Relaxed structures: amorphous As22Ge12Te66

A learned potential made each cell by melting and quenching, and set its density. DFT then relaxed only the atoms.

A cell of the glass (As18Ge10Te54), relaxed in r2SCAN-D3:
82
Lattice="14.0747 0 0 0 14.0747 0 0 0 14.0747" pbc="T T T"
As 9.606 8.532 0.028
Te 11.943 2.564 0.099
Ge 12.046 8.178 0.07
As 2.319 11.896 0.067
Ge 6.859 6.149 0.423
Te 9.785 11.274 0.389
Te 5.665 3.775 0.621
As 13.361 4.647 0.75
Te 9.255 5.383 1.131
Te 1.604 1.454 1.263
Ge 8.114 3.02 1.295
Te 1.866 8.254 1.564
Te 4.402 11.052 1.604
As 13.643 11.877 2.039
Te 5.822 13.372 2.045
Te 10.564 13.82 2.006
Te 5.66 7.629 2.166
Te 11.988 8.274 2.767
Ge 10.507 10.59 2.795
Ge 0.208 9.656 2.978
Te 2.685 4.81 3.143
Te 1.689 12.962 3.203
As 2.708 2.242 3.516
Te 7.439 2.041 3.671
As 11.921 12.355 3.712
Te 12.37 2.404 3.785
Te 8.417 10.518 4.229
Te 6.679 6.2 4.383
Te 12.506 5.121 4.647
Ge 0.63 1.998 4.904
Ge 4.379 5.04 5.106
Te 3.627 8.595 5.198
As 9.333 2.959 5.267
Te 1.277 9.987 5.377
Te 0.636 13.579 5.657
Te 9.115 8.125 5.88
Te 5.01 2.616 6.028
Te 5.375 12.896 6.003
Te 9.443 0.661 6.567
Te 13.401 7.406 6.603
Te 11.478 9.37 6.736
Te 6.319 10.439 6.848
As 12.342 3.918 6.957
Te 7.706 4.305 6.961
Te 3.255 6.486 6.991
Te 0.798 3.199 7.197
As 3.396 13.382 7.687
As 11.605 1.124 7.988
Te 9.556 6.075 8.02
Te 8.588 11.331 8.193
Te 4.152 3.199 8.643
As 12.501 5.862 8.559
Te 3.425 10.968 8.625
Te 11.926 12.623 8.786
Ge 4.465 0.731 9.451
Te 0.837 5.422 9.856
Te 10.35 2.193 10.038
Te 6.995 0.696 10.145
Te 1.215 8.135 10.062
As 1.001 13.624 10.295
Te 7.593 12.076 10.637
As 1.944 11.366 10.732
Te 5.03 7.769 10.809
Te 12.906 9.323 10.808
Te 7.373 4.45 10.939
Te 11.244 12.671 11.403
Te 2.797 1.135 11.459
As 12.344 3.128 11.502
Te 11.148 5.419 11.617
Te 9.056 8.476 11.557
Ge 5.064 3.589 11.969
Ge 7.155 6.753 12.038
As 3.853 12.045 12.207
Te 3.576 5.898 12.377
Te 13.708 13.639 12.503
As 13.192 6.305 12.978
Te 5.043 9.736 13.031
As 13.219 10.183 13.323
Te 6.276 0.103 13.432
As 1.578 9.58 13.405
Te 8.834 1.212 13.622
Te 1.501 3.721 13.695

A cell of the glass (As18Ge10Te54), relaxed in r2SCAN-D3:
82
Lattice="14.0747 0 0 0 14.0747 0 0 0 14.0747" pbc="T T T"
Ge 8.924 3.819 0.089
As 12.931 6.107 0.22
Ge 6.896 13.754 0.214
Te 4.503 12.693 0.346
As 12.246 11.815 0.432
Te 8.89 12.142 0.535
Te 12.262 2.35 0.58
Te 1.742 10.145 0.981
Te 2.311 2.693 1.073
Te 4.206 7.606 1.398
Ge 6.04 5.824 1.795
Ge 13.358 10.19 1.972
Te 6.602 1.314 2.191
Te 1.487 0.321 2.417
Te 8.993 2.644 2.447
Ge 13.074 0.988 2.614
Te 8.218 6.977 2.643
As 11.811 12.983 2.654
Te 12.361 8.013 2.764
Te 6.186 10.039 2.851
Te 5.1 4.194 3.652
As 2.81 5.482 3.718
Te 4.852 12.269 3.848
Te 13.867 11.927 3.931
Te 13.18 4.8 4.005
Te 1.703 8.804 4.2
As 1.407 3.614 4.631
Te 9.746 10.443 4.555
Te 12.052 2.361 4.8
As 9.197 13.009 4.857
As 7.358 7.273 5.11
As 7.289 9.744 5.189
Te 3.862 1.132 5.278
Te 2.981 10.915 5.471
As 6.444 1.4 5.768
As 9.724 6.927 5.811
Te 3.269 6.888 5.875
Te 9.331 4.363 6.267
As 7.16 13.143 6.427
Te 11.252 13.37 6.404
Te 13.053 9.573 6.646
Te 5.163 4.864 7.121
Ge 13.54 2.292 7.188
Te 1.189 4.203 7.175
Te 0.652 0.023 7.399
Te 5.214 9.029 7.699
As 11.089 10.953 7.722
As 3.116 1.076 7.846
As 1.37 9.676 7.817
As 9.734 7.906 8.09
Te 4.145 12.713 8.193
Te 6.244 2.051 8.325
Te 8.395 0.108 8.484
Ge 10.439 4.426 8.642
Te 11.827 6.587 8.821
As 7.706 6.756 9.016
Te 7.185 10.693 8.975
Te 11.825 2.307 9.146
Te 1.504 7.688 9.589
Te 2.091 11.477 9.618
Te 4.45 5.131 9.783
Ge 4.14 7.745 9.752
Te 12.451 11.169 9.935
Te 8.563 4.72 10.414
Ge 7.485 8.663 10.603
Te 3.373 1.386 11.217
Te 0.677 1.011 11.292
Te 11.015 13.03 11.302
Te 4.366 12.871 11.632
Te 6.993 0.843 11.91
Te 5.195 8.686 11.936
As 8.802 11.696 12.041
Te 13.92 4.824 12.068
Te 9.491 9.179 12.167
Te 9.501 1.944 12.395
Te 13.065 8.297 12.774
As 1.621 8.552 12.769
Ge 0.41 2.648 13.366
Te 0.534 12.138 13.364
Te 6.526 4.683 13.578
Te 2.332 6.2 13.772
Te 10.262 6.056 13.909

A cell of the glass (As18Ge9Te53), relaxed in r2SCAN-D3:
80
Lattice="13.9654 0 0 0 13.9654 0 0 0 13.9654" pbc="T T T"
Ge 12.432 12.468 0.306
Te 2.187 9.823 0.447
Te 10.924 0.705 0.46
Te 10.834 10.403 0.529
As 8.691 13.089 0.886
As 6.285 7.838 0.991
Te 6.886 1.018 1.229
Ge 1.72 4.631 1.396
Te 6.047 10.406 1.412
Te 3.277 1.17 1.732
Te 0.682 2.208 1.7
As 4.165 4.534 2.116
Te 11.659 6.435 2.137
As 0.367 9.988 2.321
Te 13.905 12.62 2.42
Te 8.344 7.341 2.613
Te 0.506 6.596 2.658
Te 4.427 7.117 2.831
Te 10.357 10.424 3.216
Ge 7.683 1.519 3.667
Te 9.154 3.637 3.748
As 7.089 5.364 3.749
Te 3.279 12.168 4.05
As 2.087 9.825 4.125
Te 11.475 8.117 4.452
Te 9.436 13.726 4.465
As 7.463 12.029 4.726
Te 12.507 1.819 4.862
Te 2.598 4.017 5.146
As 6.492 8.781 5.139
Te 5.622 1.55 5.31
Te 0.814 0.476 5.554
Te 12.512 5.448 5.827
Te 3.148 6.699 5.794
As 7.341 6.564 5.932
As 13.159 12.354 5.897
Te 8.519 10.168 6.195
Te 0.65 10.18 6.27
Ge 6.201 13.237 6.444
Ge 4.16 11.875 6.481
As 5.32 5.536 6.929
As 11.073 1.653 7.082
Te 4.718 9.404 7.103
Te 10.506 4.294 7.336
As 1.352 3.4 7.367
As 0.497 5.694 7.654
Te 7.455 3.504 7.897
Te 2.721 12.867 8.435
As 13.038 12.614 8.474
Te 12.185 9.031 8.638
Te 10.416 12.329 8.657
Te 12.902 1.277 8.894
Te 7.036 13.349 8.914
Te 5.105 2.451 9.155
Te 5.719 6.846 9.177
Te 2.97 4.17 9.305
Te 9.724 6.604 9.277
Te 8.385 9.159 9.816
Te 13.279 5.018 9.884
As 7.629 5.125 9.986
Ge 4.705 12.974 10.125
Ge 13.45 7.556 10.428
As 10.72 10.356 10.394
Te 1.814 8.762 10.472
Te 4.594 10.651 11.297
Te 8.884 2.487 11.672
Te 4.369 0.932 11.843
As 11.071 1.242 11.85
Te 13.557 12.352 11.892
Te 8.253 12.649 12.293
Te 7.685 8.154 12.413
Te 3.73 6.434 12.507
Ge 0.441 9.872 12.45
Te 1.579 4.759 12.787
Te 12.515 7.983 12.8
Ge 6.709 10.59 12.857
Te 11.957 4.769 13.313
Te 9.218 4.739 13.45
Te 5.373 4.566 13.766
Te 3.227 13.171 13.789

A cell of the glass (As18Ge10Te54), relaxed in r2SCAN-D3:
82
Lattice="14.0747 0 0 0 14.0747 0 0 0 14.0747" pbc="T T T"
Te 9.831 1.793 0.1
Te 12.425 8.989 0.512
Te 2.839 4.921 0.646
Te 4.328 12.283 0.834
As 10.459 5.714 0.879
As 5.37 5.72 1.026
Te 8.532 8.214 1.157
Te 9.172 12.496 1.204
Te 5.31 2.208 1.282
Te 1.631 11.916 1.438
Te 12.644 4.32 1.53
Te 1.501 6.839 2.111
Te 1.149 1.949 2.235
As 10.906 7.717 2.242
Te 8.679 4.575 2.494
Ge 10.456 2.521 2.679
As 4.787 7.461 2.742
As 6.271 0.36 2.884
Te 12.744 13.192 2.864
As 3.506 2.7 3.142
Ge 7.159 8.009 3.391
As 1.229 13.66 3.351
Te 6.938 10.593 3.949
Te 0.318 9.448 4.216
Te 7.848 1.95 4.286
Te 4.139 0.423 4.445
Te 3.024 10.015 4.525
Te 10.303 10.751 4.468
Te 1.037 5.565 4.579
Te 12.32 5.877 4.747
Te 4.43 5.907 4.792
Ge 12.838 11.49 4.851
Te 8.701 6.796 5.166
Te 12.732 1.96 5.43
Ge 3.601 8.02 6.226
Ge 10.087 8.791 6.187
Te 7.463 13.979 6.19
As 12.4 7.891 6.522
Te 10.726 3.36 6.639
Te 6.004 11.109 6.555
Te 1.003 2.717 6.664
Te 13.534 12.673 7.11
Te 9.992 13.341 7.07
Te 4.511 3.033 7.439
Te 5.747 8.606 7.598
Te 0.779 10.227 7.666
Te 1.814 7.096 7.868
As 5.328 5.422 8.226
Te 7.765 4.338 8.507
Te 9.397 9.858 8.454
Te 10.273 1.493 8.686
Te 11.992 6.712 8.818
As 6.421 2.146 9.018
Te 0.69 1.431 9.149
As 9.455 7.366 9.277
Ge 1.055 10.42 10.228
As 2.069 3.336 10.278
Te 6.163 13.046 10.298
As 4.528 5.4 10.552
Te 2.317 8.184 10.715
Te 12.525 10.139 10.745
Te 2.269 12.593 11.022
Ge 5.436 3.19 11.084
Te 5.755 10.427 11.168
Te 11.907 3.938 11.306
Te 12.241 14.009 11.303
As 6.68 6.358 11.416
Te 0.328 5.001 11.472
As 8.431 13.642 11.479
As 9.062 11.199 11.677
Te 9.662 7.782 11.865
Ge 12.398 7.728 12.114
Te 3.357 2 12.181
Te 7.418 4.111 12.575
Ge 3.664 11.125 12.685
Te 11.385 11.757 12.931
Te 13.927 0.804 13.348
Te 5.54 7.697 13.37
Te 2.102 9.209 13.458
Ge 12.14 2.72 13.598
As 7.595 11.023 13.749
As 7.337 13.511 13.711

A cell of the glass (As18Ge10Te54), relaxed in r2SCAN-D3:
82
Lattice="14.0747 0 0 0 14.0747 0 0 0 14.0747" pbc="T T T"
Te 8.519 13.621 0.2
Te 11.109 9.817 0.329
As 13.42 11.176 0.36
Ge 5.98 0.231 0.947
Te 8.757 6.296 0.878
As 11.026 2.651 1.017
Te 3.65 8.691 1.014
Ge 8.971 11.095 1.193
Te 0.352 1.812 1.382
As 1.217 5.681 1.398
Te 6.189 2.658 1.796
Ge 9.591 1.027 2.116
Ge 10.236 4.648 2.194
Te 6.023 8.586 2.417
Te 2.265 3.582 2.713
As 2.339 7.334 2.892
Te 5.244 12.681 2.865
Te 0.944 12.827 2.879
As 3.123 0.17 3.005
As 12.48 2.184 3.1
Te 12.3 5.966 3.093
Te 0.123 8.783 3.253
Te 11.482 13.822 3.335
As 7.807 1.781 3.671
Te 8.75 10.916 3.777
As 11.044 9.595 3.989
Te 4.561 5.296 4.078
Te 9.02 3.933 4.433
Te 1.615 10.718 4.574
Te 5.043 9.566 4.865
Ge 1.402 3.615 5.3
Te 10.378 7.396 5.308
As 3.022 0.088 5.472
Te 4.789 1.996 5.758
Te 11.803 11.211 5.949
Te 0.708 1.22 5.951
Te 6.546 7.505 6
Te 13.511 5.128 6.115
As 3.536 4.447 6.318
Te 9.124 0.505 6.646
Te 2.465 7.192 6.739
Te 11.372 2.109 6.963
Te 8.727 8.688 7.254
Te 13.359 9.358 7.252
Te 4.121 11.241 7.463
Te 6.317 12.938 7.623
Ge 5.248 1.179 8.222
As 0.627 4.453 8.507
Te 4.704 7.277 8.475
Te 13.681 12.761 8.629
As 0.905 6.885 8.875
Te 6.938 2.932 9.005
Ge 11.88 0.56 9.053
Te 10.421 4.993 9.076
Te 11.552 9.08 9.321
Te 9.531 13.588 9.337
Te 3.106 1.169 9.64
Te 2.877 11.224 9.907
Ge 12.733 4.28 10.005
Te 6.616 9.557 9.965
As 3.356 3.894 10.22
Ge 12.648 11.172 10.474
Te 2.813 7.006 10.688
Te 12.582 1.92 11.165
As 5.628 3.378 11.251
As 10.307 6.476 11.256
Te 6.218 13.148 11.39
Te 6.422 5.855 11.563
Te 8.83 10.002 11.586
As 4.89 10.878 11.563
Te 10.969 12.591 11.911
Te 12.726 5.819 12.091
Te 0.224 10.061 12.23
Te 0.891 14.017 12.192
Te 2.086 3.474 12.513
Ge 8.748 5.065 12.634
Te 8.838 2.537 12.663
As 4.612 0.413 12.953
Te 2.961 12.601 13.628
As 12.852 13.511 13.672
Te 3.31 5.648 13.879
Te 7.128 9.778 13.907

A cell of the glass (As18Ge10Te54), relaxed in r2SCAN-D3:
82
Lattice="14.0747 0 0 0 14.0747 0 0 0 14.0747" pbc="T T T"
Te 11.545 12.949 0.136
Te 8.437 7.441 0.353
Ge 8.874 13.019 0.385
Te 2.701 2.278 0.546
As 8.532 1.444 0.977
Te 5.879 8.637 0.967
Te 10.524 4.885 1.277
As 7.955 5.109 1.378
Te 2.909 9.481 1.42
Te 5.838 13.003 1.416
As 0.697 6.163 1.535
Te 10.97 2.135 1.756
Te 9.216 11.059 2.076
Te 0.517 1.924 2.196
Te 12.853 7.678 2.417
Ge 6.635 10.752 2.461
Te 0.194 11.577 2.475
As 2.465 6.326 3.205
Te 3.292 13.304 3.372
Te 4.447 3.224 3.641
Te 7.131 5.807 3.919
As 2.484 8.657 3.929
Ge 0.128 9.379 3.893
Te 7.57 0.319 4.067
As 8.314 8.143 4.13
Ge 1.863 2.92 4.223
Te 12.854 13.126 4.345
Ge 5.044 0.85 4.613
Te 5.661 10.761 4.871
Te 1.024 5.239 5.096
Te 10.962 5.256 5.17
Ge 1.291 13.408 5.175
As 10.434 7.814 5.464
Te 11.769 1.634 5.964
Ge 9.263 0.621 6.247
Te 8.579 4.366 6.171
As 7.053 8.869 6.155
Te 5.032 7.042 6.323
Te 1.293 1.655 6.442
Ge 13.914 9.815 6.439
Te 9.784 12.073 6.566
Te 1.853 11.435 6.788
Te 1.184 7.662 7.084
Te 4.919 1.046 7.201
Te 4.851 3.981 7.159
Te 9.282 7.642 7.755
Te 7.648 11.979 8.325
Ge 12.051 2.562 8.445
Te 3.947 8.429 8.503
Te 12.096 10.077 8.518
Te 13.865 4.4 8.563
Te 8.416 1.167 8.696
Te 9.672 3.695 8.873
As 11.732 6.164 8.854
Te 4.108 12.787 9.582
Te 1.421 13.637 9.606
As 13.301 8.047 9.66
Ge 4.931 4.453 9.764
Te 12.249 0.517 10.013
Te 7.024 5.919 10.43
Te 6.049 8.511 10.398
Te 9.537 9.498 10.486
As 9.161 12.126 10.494
Te 5.126 2.061 10.774
Te 2.696 5.567 10.817
Te 1.789 9.919 11.04
Te 10.822 5.971 11.366
As 3.955 11.289 11.717
As 1.008 0.062 12.141
As 12.512 7.884 12.082
As 12.118 11.517 12.076
As 1.751 2.48 12.188
Te 13.629 3.978 12.447
Te 7.354 12.377 12.402
Te 8.694 2.376 12.603
Te 11.988 1.752 12.663
As 10.811 9.543 12.762
Te 5.982 2.971 13.223
Te 0.259 10.653 13.203
Te 3.782 6.049 13.323
Te 3.197 13.232 13.326
As 1.746 7.64 13.935
